Relaxed structures: Pnma GdAlO3(001) on Ia-3 Gd2O3(110)

2 cells of GdAlO3(001) on 1 of Gd2O3(110), with [110] along [1-1-1]; the film is strained by +2.4% and +1.5% in the plane and −1.2% along its normal. The learned potential PET-MAD placed the film on the substrate, for up to three pairs of terminations. DFT then relaxed up to 6 Å on each side of the interface, with the rest of the substrate held and the rest of the film rigid, and the same atoms of each slab alone.

The interface (Al28Gd68O144), relaxed in r2SCAN+rVV10:
240
Lattice="9.281 0 0 -3.0936 8.7502 0 0 0 50.4" pbc="T T F"
O 0.876 4.303 7.121
O 3.855 2.333 7.187
Gd 4.344 0.209 7.32
O 6.716 5.975 7.352
O 2.48 7.079 7.4
Gd 1.564 2.264 7.495
Gd 4.66 6.597 7.51
O 2.286 0.023 7.721
O -0.645 2.017 7.692
Gd -1.237 4.229 7.657
Gd 1.751 5.41 8.814
O 5.312 7.934 9.028
O 5.322 0.85 9.103
O 4.087 5.288 9.091
Gd -1.749 7.345 9.104
Gd 4.469 3.035 9.196
O 6.683 3.417 9.326
O -0.466 5.474 9.339
Gd 7.563 1.28 9.427
O 2.132 3.162 9.395
O -0.739 8.64 10.739
O 2.097 6.539 10.819
Gd 4.433 6.73 10.864
O -0.471 2.337 10.997
Gd 4.632 0 11.09
Gd -1.538 4.38 11.078
O 6.663 6.421 11.138
Gd 1.75 2.035 11.304
O 4.095 2.215 11.313
O 6.93 0.077 11.396
O 6.676 3.268 12.749
Gd -1.353 7.519 12.678
O -0.489 5.319 12.844
O 4.104 5.64 12.762
Gd 7.928 1.368 12.915
Gd 1.741 5.743 12.915
O 2.084 3.5 12.987
O 0.856 0.821 13.082
O 0.856 7.937 13.069
Gd 4.447 3.418 13.153
O 3.95 8.743 14.491
Gd 7.54 4.512 14.572
O -2.355 6.801 14.585
O 3.833 1.873 14.716
Gd 1.547 2.188 14.81
Gd 4.641 6.563 14.81
O -0.739 2.502 14.904
O 2.355 6.324 15.035
Gd 1.741 8.613 15.048
O 5.331 4.383 15.129
Gd 7.928 0.957 16.467
O 2.238 3.554 16.538
O 1.01 0.875 16.633
O -0.856 5.189 16.551
Gd 4.447 3.007 16.704
Gd -1.741 7.382 16.704
O 0.489 7.807 16.776
O 5.699 1.107 16.871
Gd 1.353 5.606 16.942
O 5.177 7.485 16.858
O 5.448 4.3 18.28
O 8.271 2.14 18.374
Gd 1.353 2.325 18.361
O 2.605 6.7 18.505
Gd 4.641 0 18.599
Gd -1.547 4.375 18.599
O 3.582 2.05 18.693
Gd 4.835 6.426 18.837
O -2.083 6.61 18.824
O 0.739 4.45 18.918
O 1.017 1.266 20.329
Gd 4.839 3.138 20.26
Gd 7.93 1.362 20.448
O 0.485 7.671 20.359
O 5.692 0.925 20.473
Gd 1.735 5.746 20.504
O 5.168 7.875 20.541
O 7.059 3.56 20.629
O 3.92 5.182 20.629
Gd -1.772 7.807 20.685
O 3.769 2.352 22.095
O 0.879 4.373 22.133
Gd 4.388 0.118 22.184
O 6.905 6.232 22.238
Gd 1.525 2.192 22.436
Gd 4.585 6.511 22.418
O 8.581 1.901 22.533
O 2.324 6.931 22.502
Gd -1.382 4.22 22.644
O 2.206 0.005 22.709
O 6.574 3.174 23.95
O 3.915 5.127 23.932
Gd 1.718 5.279 24.062
Gd -1.825 7.387 24.098
Gd 7.35 1.057 24.175
Gd 4.41 3.059 24.154
O 5.295 7.802 24.178
O 5.162 0.785 24.564
O 1.977 2.976 24.593
O -0.632 5.541 24.589
O 7.716 0.886 26.303
O 1.627 5.288 26.301
O -1.82 7.638 26.3
O 4.318 3.183 26.382
Gd 5.381 1.171 26.877
Gd -0.61 5.684 26.87
Gd 2.141 3.164 26.977
O 0.738 7.675 26.984
O 6.82 3.172 27.107
Gd 5.334 7.596 27.142
Al 8.351 2.169 27.404
Al 5.354 4.284 27.394
Al 2.26 6.548 27.4
Al -0.83 8.689 27.395
O 0.843 1.26 27.477
O 4.01 5.72 27.469
O -0.079 3.699 28.076
O 6.565 5.579 28.1
O 3.04 8.077 28.144
O 3.417 1.199 28.157
O 7.756 1.473 28.915
O 4.93 3.492 28.928
O 1.51 5.882 28.868
O -1.217 7.79 28.871
O 2.333 3.402 29.364
O 5.457 7.766 29.385
Gd 7.094 3.556 29.693
Gd 0.923 7.944 29.726
Al 6.951 0.058 29.785
Al 3.832 2.258 29.767
Al 0.763 4.416 29.756
Al -2.323 6.596 29.768
Gd 0.604 0.906 29.885
Gd 3.678 5.27 29.887
O 5.334 1.058 30.124
O -0.857 5.4 30.136
O 2.717 1.131 30.845
O 0.098 2.97 30.833
O 5.803 5.508 30.839
O 3.186 7.359 30.838
O 7.845 0.742 31.341
O 4.193 3.324 31.334
O 1.659 5.127 31.323
O -1.976 7.697 31.315
O 6.855 3.211 31.931
O 0.668 7.586 31.931
Gd 2.127 3.087 32.278
Gd 5.221 7.462 32.278
Al 2.297 0.033 32.354
Gd 5.561 1.352 32.432
Al 8.484 2.22 32.355
Al 5.391 4.408 32.354
Gd -0.626 5.727 32.432
Al 2.297 6.595 32.355
O 0.831 1.229 32.779
O 3.925 5.604 32.779
O -0.145 3.713 33.422
O 2.948 8.088 33.422
O 3.49 1.07 33.451
O 6.583 5.445 33.451
O 5.037 3.256 33.835
O -1.151 7.631 33.835
O 7.589 1.525 33.866
O 1.402 5.9 33.866
O 2.379 3.418 34.508
O 5.472 7.793 34.508
Al 6.936 0.032 34.933
Al 3.844 2.219 34.933
Gd 7.106 3.54 34.854
Al 0.749 4.407 34.933
Al 6.937 6.594 34.933
Gd 0.918 7.915 34.854
Gd 0.578 0.899 35.009
Gd 3.672 5.274 35.009
O 5.307 1.023 35.356
O -0.88 5.398 35.356
O 2.649 1.183 36.028
O 0.096 2.912 35.999
O 5.743 5.558 36.028
O 3.189 7.287 35.999
O 7.83 0.724 36.444
O 4.197 3.371 36.412
O 1.643 5.099 36.444
O -1.99 7.746 36.412
O 6.855 3.211 37.085
O 0.668 7.586 37.085
Gd 2.127 3.087 37.432
Gd 5.221 7.462 37.432
Al 2.297 0.033 37.508
Al 8.484 2.22 37.509
Al 5.391 4.408 37.508
Al 2.297 6.595 37.509
Gd 5.561 1.352 37.586
Gd -0.626 5.727 37.586
O 0.831 1.229 37.933
O 3.925 5.604 37.933
O 3.511 1.116 38.527
O -0.167 3.717 38.519
O 6.605 5.491 38.527
O 2.926 8.092 38.519
O 7.554 1.507 39.012
O 5.028 3.287 39.008
O 1.367 5.882 39.012
O -1.159 7.662 39.008
O 2.379 3.427 39.65
O 5.473 7.802 39.65
Gd 7.094 3.536 39.967
Gd 0.907 7.911 39.967
Al 6.936 0.034 40.065
Al 3.85 2.215 40.062
Al 0.749 4.409 40.065
Al 6.943 6.59 40.062
Gd 0.568 0.86 40.175
Gd 3.661 5.236 40.175
O 5.303 0.994 40.499
O -0.884 5.369 40.499
O 2.686 1.067 40.971
O 0.053 2.927 40.968
O 5.779 5.442 40.971
O 3.147 7.302 40.968
O 7.819 0.762 41.634
O 4.245 3.291 41.632
O 1.632 5.137 41.634
O -1.943 7.666 41.632
O 6.804 3.12 42.397
O 0.617 7.495 42.397
Al 2.343 0.156 42.507
Al -0.692 2.302 42.505
Al 5.437 4.531 42.507
Al 2.402 6.678 42.505
Gd 5.429 1.173 42.703
Gd 2.118 3.053 42.679
Gd -0.758 5.548 42.703
Gd 5.211 7.428 42.679
O 0.79 1.176 42.858
O 3.883 5.552 42.858
O 3.382 1.31 43.483
O 0.05 3.664 43.483
O 6.476 5.685 43.483
O 3.144 8.039 43.483
